Relaxed crystal structures

NiMnCl4 (Fdd2), relaxed in r2SCAN+U:
{"group": "Fdd2", "cell": {"a": 12.016, "b": 11.417, "c": 7.317}, "sites": [["Mn", "8a", 0, 0, 0], ["Ni", "8a", 0, 0, 0.5011], ["Cl", "16b", 0.1674, 0.1365, 0.989], ["Cl", "16b", 0.1639, 0.1376, 0.5093]]}
